Relaxed surfaces of YRh2Ge2 (I4/mmm)

Miller indices refer to the conventional cell with roughly a = 4.1 Å, c = 10.2 Å. A slab's termination, or an adsorbate's site, needn't be the most stable one. Unless it was free, the lattice is the bulk crystal's, which may come from another functional.

A (103) slab (8 Ge, 8 Rh and 4 Y atoms), relaxed in RPBE:
20
Lattice="4.1656 0 0 -2.0828 8.1457 0 0 0 24.6536" pbc="T T F"
Rh 2.083 1.744 8.044
Ge 0 7.41 7.984
Ge 0 2.864 8.249
Y 2.083 5.186 8.579
Rh 0 0.098 9.026
Rh 0 6.65 10.411
Ge 0 4.167 10.605
Y 2.083 1.786 10.853
Ge 2.083 7.481 11.371
Rh 2.083 5.013 11.671
Rh 0 3.447 12.982
Ge 0 0.979 13.282
Y 0 6.674 13.801
Ge 2.083 4.293 14.048
Rh 2.083 1.81 14.243
Rh 0 0.217 15.627
Y 0 3.274 16.074
Ge 2.083 5.596 16.404
Rh 0 6.716 16.61
Ge 2.083 1.05 16.669

A (103) slab with O added as an adsorbate (16 Ge, 1 O, 16 Rh and 8 Y atoms), relaxed in RPBE with the first 20 atoms held:
41
Lattice="8.3313 0 0 -2.0828 8.1457 0 0 0 24.6536" pbc="T T F"
Ge 0 7.41 6.734
Ge 4.166 7.41 6.734
Rh 2.083 1.744 6.794
Rh 6.248 1.744 6.794
Ge 0 2.864 6.999
Ge 4.166 2.864 6.999
Y 2.083 5.186 7.329
Y 6.248 5.186 7.329
Rh 0 0.098 7.776
Rh 4.166 0.098 7.776
Rh 0 6.65 9.161
Rh 4.166 6.65 9.161
Ge 0 4.167 9.355
Ge 4.166 4.167 9.355
Y 2.083 1.786 9.603
Y 6.248 1.786 9.603
Ge 2.083 7.481 10.121
Ge 6.248 7.481 10.121
Rh 2.083 5.013 10.421
Rh 6.248 5.013 10.421
Rh 4.171 3.45 11.744
Rh -0.003 3.455 11.748
Ge -0.026 0.993 12.022
Ge 4.189 0.987 12.013
Y 4.182 6.646 12.511
Y -0.021 6.685 12.554
Ge 2.085 4.311 12.768
Ge 6.247 4.288 12.834
Rh 2.088 1.817 12.934
Rh 6.242 1.829 13.007
Rh -0.028 0.268 14.365
Rh 4.198 0.254 14.361
Ge 2.102 5.911 14.894
Y 0.193 3.316 15.01
Y 3.957 3.337 15.022
Ge 2.081 0.936 15.309
Ge 6.227 5.416 15.272
Ge 6.245 1.123 15.433
Rh -0.087 6.666 15.412
Rh 4.258 6.764 15.38
O 2.076 2.721 16.076

A (103) slab with O added as an adsorbate (16 Ge, 1 O, 16 Rh and 8 Y atoms), relaxed in RPBE with the first 20 atoms held:
41
Lattice="8.3313 0 0 -2.0828 8.1457 0 0 0 24.6536" pbc="T T F"
Ge 0 7.41 6.734
Ge 4.166 7.41 6.734
Rh 2.083 1.744 6.794
Rh 6.248 1.744 6.794
Ge 0 2.864 6.999
Ge 4.166 2.864 6.999
Y 2.083 5.186 7.329
Y 6.248 5.186 7.329
Rh 0 0.098 7.776
Rh 4.166 0.098 7.776
Rh 0 6.65 9.161
Rh 4.166 6.65 9.161
Ge 0 4.167 9.355
Ge 4.166 4.167 9.355
Y 2.083 1.786 9.603
Y 6.248 1.786 9.603
Ge 2.083 7.481 10.121
Ge 6.248 7.481 10.121
Rh 2.083 5.013 10.421
Rh 6.248 5.013 10.421
Rh 0.005 3.432 11.728
Rh 4.167 3.418 11.719
Ge -0.017 0.986 12.031
Ge 4.191 0.964 12.055
Y 0.004 6.643 12.526
Y 4.154 6.638 12.543
Ge 2.094 4.297 12.779
Ge 6.245 4.265 12.771
Rh 2.088 1.801 12.975
Rh 6.254 1.827 13.039
Rh -0.025 0.177 14.335
Rh 4.196 0.301 14.419
Ge 6.2 5.715 14.893
Y 0.217 3.398 15.015
Y 3.984 3.355 14.996
Ge 2.043 0.881 15.321
Rh -0.006 6.617 15.345
Rh 4.159 6.791 15.387
Ge 6.297 1.158 15.46
Ge 2.118 5.748 15.643
O 2.116 3.814 16.072

A (103) slab (16 Ge, 16 Rh and 8 Y atoms), relaxed in RPBE with the first 20 atoms held:
40
Lattice="8.3313 0 0 -2.0828 8.1457 0 0 0 24.6536" pbc="T T F"
Ge 0 7.41 6.734
Ge 4.166 7.41 6.734
Rh 2.083 1.744 6.794
Rh 6.248 1.744 6.794
Ge 0 2.864 6.999
Ge 4.166 2.864 6.999
Y 2.083 5.186 7.329
Y 6.248 5.186 7.329
Rh 0 0.098 7.776
Rh 4.166 0.098 7.776
Rh 0 6.65 9.161
Rh 4.166 6.65 9.161
Ge 0 4.167 9.355
Ge 4.166 4.167 9.355
Y 2.083 1.786 9.603
Y 6.248 1.786 9.603
Ge 2.083 7.481 10.121
Ge 6.248 7.481 10.121
Rh 2.083 5.013 10.421
Rh 6.248 5.013 10.421
Rh 0 3.443 11.73
Rh 4.165 3.444 11.73
Ge 0 0.976 12.034
Ge 4.161 0.975 12.033
Y 0 6.672 12.552
Y 4.164 6.67 12.551
Ge 2.082 4.294 12.792
Ge 6.247 4.289 12.796
Rh 2.083 1.813 12.997
Rh 6.245 1.805 12.992
Rh -0.004 0.221 14.38
Rh 4.162 0.208 14.378
Y -0.006 3.268 14.823
Y 4.168 3.278 14.822
Ge 2.079 5.631 15.117
Ge 6.247 5.564 15.182
Ge 2.081 1.047 15.421
Ge 6.241 1.047 15.418
Rh -0.018 6.714 15.36
Rh 4.177 6.712 15.36
